Relaxed structures from a DFT study of these cases:
- an inhibitor layer of 1,2,4-triazole (bound by triazole + OH* → C2H2N3* + H2O) on amorphous Al2O3 with 7.2 OH per nm²
- a full inhibitor layer of 1,2,4-triazole (bound by triazole + OH* → C2H2N3* + H2O) on amorphous Al2O3 with 7.2 OH per nm²

They can include metastable forms and reference structures, such as a clean host or a free molecule. Learned potentials proposed many of the starting structures, and made any amorphous part.

A slab (Al36C2H15N3O60), relaxed in r2SCAN+rVV10 with the first 52 atoms held:
116
Lattice="10.3634 0 0 -0.0736 10.699 0 0 0 30" pbc="T T F"
H 0.559 4.656 6
H 9.607 0.713 6.199
H 5.632 10.403 6.731
O 0.467 5.129 6.829
O 9.748 10.666 6.761
H 9.216 6.821 7.071
O 5.081 10.394 7.52
H 5.85 3.325 7.611
H 1.074 0.032 7.696
O 8.667 6.339 7.703
O 9.895 2.857 7.856
O 7.309 9.059 7.923
O 7.394 1.112 8.008
O 5.21 2.731 8.013
O 2.407 3.369 8.13
Al 9.449 4.684 8.081
Al 1.776 5.05 8.104
O 2.843 6.349 8.106
Al 8.641 10.293 8.097
O 1.708 0.529 8.281
Al 1.059 2.227 8.485
Al 5.694 1.061 8.626
O 7.882 4.029 8.639
O 9.609 8.793 8.656
Al 8.473 2.212 8.85
Al 5.698 9.097 8.78
Al 8.071 7.672 8.858
O 3.776 9.044 9.201
Al 3.864 3.176 9.336
O 0.419 4.942 9.326
O 9.387 0.712 9.424
Al 3.141 7.388 9.432
O 4.031 1.361 9.509
O 6.329 7.542 9.528
Al 2.936 10.63 9.5
O 5.972 10.427 9.972
Al 6.879 4.149 10.114
O 0.801 2.328 10.245
O 5.134 4.168 10.174
Al 10.305 8.272 10.16
O 1.593 7.613 10.329
O 9.011 7.104 10.36
O 7.605 2.534 10.503
O 2.728 4.054 10.619
Al 0.226 0.58 10.739
O 4.096 6.629 10.674
Al 0.954 4.024 10.781
O 1.936 10.629 10.955
O 7.274 5.504 11.122
Al 5.875 6.843 11.183
O 9.971 9.604 11.252
Al 4.009 4.947 11.604
Al 5.875 10.118 11.637
Al 8.891 5.935 11.697
O 10.082 4.586 11.953
Al 8.007 1.806 12.091
Al 2.002 7.277 12.095
O 9.726 1.299 12.194
O 6.364 8.453 12.192
O 4.388 10.567 12.492
O 6.885 0.531 12.584
O 2.493 5.652 12.594
O 5.243 5.966 12.62
O 0.297 7.463 12.695
Al 2.562 10.426 12.684
O 4.491 3.569 12.776
Al 10.108 9.164 12.904
O 2.762 8.553 13.055
O 7.591 3.062 13.224
O 2.315 1.477 13.336
O 8.65 5.963 13.505
O 0.912 10.261 13.507
Al 0.421 1.253 13.684
Al 5.984 3.365 13.781
Al 9.771 4.426 13.826
Al 3.48 2.629 13.888
Al 7.073 8.539 13.864
Al 5.364 0.265 14.024
O 8.822 8.659 13.967
O 0.113 2.892 14.281
Al 2.307 5.359 14.345
Al 5.136 6.167 14.323
O 5.082 1.932 14.532
Al 9.988 7.086 14.469
O 0.597 5.563 14.583
O 6.502 7.172 14.791
O 6.62 10.014 14.805
O 6.054 4.744 14.917
O 3.513 6.617 14.889
Al 2.86 8.372 14.921
O 3.904 10.013 14.897
O 9.475 0.8 14.951
O 2.804 3.82 14.952
Al 7.657 5.67 15.074
O 1 8.106 15.187
O 8.653 4.211 15.35
Al 9.164 2.524 15.535
Al 8.061 10.637 15.664
O 8.866 6.79 15.937
H 3.926 10.064 15.87
H 1.753 3.345 16.045
H 0.922 8.316 16.127
O 7.707 1.621 16.337
H 8.564 7.631 16.336
H 6.844 1.992 16.534
O 2.993 8.648 16.699
O 8.397 9.43 16.864
N 1.269 3.085 16.97
N -0.006 2.651 17.089
H 3.236 7.912 17.259
H 9.006 9.61 17.58
C 1.791 3.147 18.193
C 10.191 2.475 18.398
H 2.806 3.467 18.366
H 9.253 2.131 18.806
N 0.915 2.77 19.121

A slab (Al36H14O61), relaxed in r2SCAN+rVV10 with the first 52 atoms held:
111
Lattice="10.3634 0 0 -0.0736 10.699 0 0 0 30" pbc="T T F"
H 0.559 4.656 6
H 9.607 0.713 6.199
H 5.632 10.403 6.731
O 0.467 5.129 6.829
O 9.748 10.666 6.761
H 9.216 6.821 7.071
O 5.081 10.394 7.52
H 5.85 3.325 7.611
H 1.074 0.032 7.696
O 8.667 6.339 7.703
O 9.895 2.857 7.856
O 7.309 9.059 7.923
O 7.394 1.112 8.008
O 5.21 2.731 8.013
O 2.407 3.369 8.13
Al 9.449 4.684 8.081
Al 1.776 5.05 8.104
O 2.843 6.349 8.106
Al 8.641 10.293 8.097
O 1.708 0.529 8.281
Al 1.059 2.227 8.485
Al 5.694 1.061 8.626
O 7.882 4.029 8.639
O 9.609 8.793 8.656
Al 8.473 2.212 8.85
Al 5.698 9.097 8.78
Al 8.071 7.672 8.858
O 3.776 9.044 9.201
Al 3.864 3.176 9.336
O 0.419 4.942 9.326
O 9.387 0.712 9.424
Al 3.141 7.388 9.432
O 4.031 1.361 9.509
O 6.329 7.542 9.528
Al 2.936 10.63 9.5
O 5.972 10.427 9.972
Al 6.879 4.149 10.114
O 0.801 2.328 10.245
O 5.134 4.168 10.174
Al 10.305 8.272 10.16
O 1.593 7.613 10.329
O 9.011 7.104 10.36
O 7.605 2.534 10.503
O 2.728 4.054 10.619
Al 0.226 0.58 10.739
O 4.096 6.629 10.674
Al 0.954 4.024 10.781
O 1.936 10.629 10.955
O 7.274 5.504 11.122
Al 5.875 6.843 11.183
O 9.971 9.604 11.252
Al 4.009 4.947 11.604
Al 5.878 10.121 11.641
Al 8.894 5.928 11.706
O 10.07 4.555 11.958
Al 8.005 1.817 12.093
Al 1.992 7.278 12.08
O 9.727 1.315 12.2
O 6.366 8.452 12.194
O 4.379 10.545 12.499
O 6.87 0.554 12.585
O 2.478 5.652 12.567
O 5.235 5.974 12.619
O 0.283 7.435 12.672
Al 2.546 10.4 12.687
O 4.49 3.604 12.811
Al 10.099 9.139 12.902
O 2.749 8.531 13.067
O 7.603 3.12 13.177
O 2.297 1.443 13.297
O 8.628 5.929 13.514
O 0.889 10.241 13.525
Al 0.371 1.226 13.716
Al 3.503 2.55 13.797
Al 6.011 3.341 13.812
Al 9.705 4.349 13.834
Al 7.072 8.514 13.872
Al 5.357 0.233 14.038
O 8.82 8.613 13.955
Al 2.26 5.395 14.297
Al 5.145 6.152 14.322
O 0.222 2.89 14.364
O 5.055 1.912 14.497
Al 9.957 7.051 14.459
O 0.561 5.526 14.555
H 1.614 3.337 14.831
O 2.577 3.714 14.803
O 6.5 7.151 14.803
O 6.615 9.987 14.792
O 9.408 0.843 14.93
O 6.039 4.725 14.934
O 3.501 6.551 14.883
Al 2.855 8.346 14.934
O 3.88 10.003 14.904
Al 7.656 5.632 15.101
O 0.996 8.053 15.178
O 8.651 4.157 15.356
Al 8.024 10.663 15.684
Al 9.241 2.509 15.778
O 8.86 6.762 15.945
H 3.901 10.069 15.876
H 0.857 8.344 16.088
O 7.599 1.602 16.292
H 8.564 7.605 16.346
O 3.043 8.597 16.689
O 8.413 9.421 16.835
H 7.06 1.846 17.044
O 10.136 2.421 17.252
H 3.114 7.849 17.28
H 8.957 9.655 17.588
H 0.122 3.215 17.652

A slab (Al36C4H16N6O59), relaxed in r2SCAN+rVV10 with the first 52 atoms held:
121
Lattice="10.3634 0 0 -0.0736 10.699 0 0 0 30" pbc="T T F"
H 0.559 4.656 6
H 9.607 0.713 6.199
H 5.632 10.403 6.731
O 0.467 5.129 6.829
O 9.748 10.666 6.761
H 9.216 6.821 7.071
O 5.081 10.394 7.52
H 5.85 3.325 7.611
H 1.074 0.032 7.696
O 8.667 6.339 7.703
O 9.895 2.857 7.856
O 7.309 9.059 7.923
O 7.394 1.112 8.008
O 5.21 2.731 8.013
O 2.407 3.369 8.13
Al 9.449 4.684 8.081
Al 1.776 5.05 8.104
O 2.843 6.349 8.106
Al 8.641 10.293 8.097
O 1.708 0.529 8.281
Al 1.059 2.227 8.485
Al 5.694 1.061 8.626
O 7.882 4.029 8.639
O 9.609 8.793 8.656
Al 8.473 2.212 8.85
Al 5.698 9.097 8.78
Al 8.071 7.672 8.858
O 3.776 9.044 9.201
Al 3.864 3.176 9.336
O 0.419 4.942 9.326
O 9.387 0.712 9.424
Al 3.141 7.388 9.432
O 4.031 1.361 9.509
O 6.329 7.542 9.528
Al 2.936 10.63 9.5
O 5.972 10.427 9.972
Al 6.879 4.149 10.114
O 0.801 2.328 10.245
O 5.134 4.168 10.174
Al 10.305 8.272 10.16
O 1.593 7.613 10.329
O 9.011 7.104 10.36
O 7.605 2.534 10.503
O 2.728 4.054 10.619
Al 0.226 0.58 10.739
O 4.096 6.629 10.674
Al 0.954 4.024 10.781
O 1.936 10.629 10.955
O 7.274 5.504 11.122
Al 5.875 6.843 11.183
O 9.971 9.604 11.252
Al 4.009 4.947 11.604
Al 5.886 10.127 11.636
Al 8.886 5.928 11.687
O 10.085 4.589 11.952
Al 8.006 1.818 12.097
Al 1.995 7.294 12.106
O 6.384 8.44 12.146
O 9.726 1.306 12.197
O 4.395 10.546 12.49
O 6.899 0.532 12.586
O 2.491 5.665 12.583
O 5.241 5.978 12.626
O 0.281 7.502 12.732
Al 2.563 10.436 12.706
O 4.516 3.574 12.757
Al 10.097 9.197 12.918
O 2.742 8.564 13.079
O 7.603 3.104 13.196
O 2.312 1.49 13.304
O 8.674 6.014 13.488
O 0.888 10.289 13.553
Al 0.401 1.281 13.688
Al 3.505 2.617 13.849
Al 6.002 3.357 13.784
Al 9.798 4.423 13.812
Al 7.045 8.492 13.807
Al 5.362 0.246 14.032
O 8.782 8.849 14.042
O 0.168 2.908 14.303
Al 2.346 5.353 14.334
Al 5.144 6.149 14.334
O 5.093 1.921 14.497
Al 10.052 7.054 14.496
O 0.642 5.553 14.563
O 6.523 7.148 14.775
O 6.562 9.911 14.759
O 2.868 3.822 14.921
O 6.082 4.738 14.916
O 3.522 6.626 14.882
O 3.814 10.09 14.877
O 9.347 0.894 14.97
Al 7.683 5.678 15.048
Al 2.869 8.385 14.955
O 1.002 8.117 15.229
O 8.718 4.249 15.322
Al 8.187 10.315 15.497
Al 9.272 2.596 15.633
H 3.766 10.251 15.834
O 8.905 6.765 15.904
H 1.975 3.229 16.021
H 0.755 8.552 16.056
H 8.705 7.625 16.356
O 3.112 8.69 16.698
O 8.805 9.2 16.717
N 7.325 0.845 16.76
N 7.726 2.147 16.755
N 1.547 2.794 16.914
N 0.225 2.556 17.094
H 2.88 8.014 17.333
C 6.208 0.812 17.485
C 6.821 2.807 17.482
H 6.88 3.871 17.644
H 8.686 9.45 17.634
H 5.58 10.597 17.647
N 5.859 2.015 17.962
C 2.18 2.466 18.039
H 3.253 2.556 18.148
C 0.149 2.084 18.34
H 9.57 1.797 18.779
N 1.33 2.012 18.96
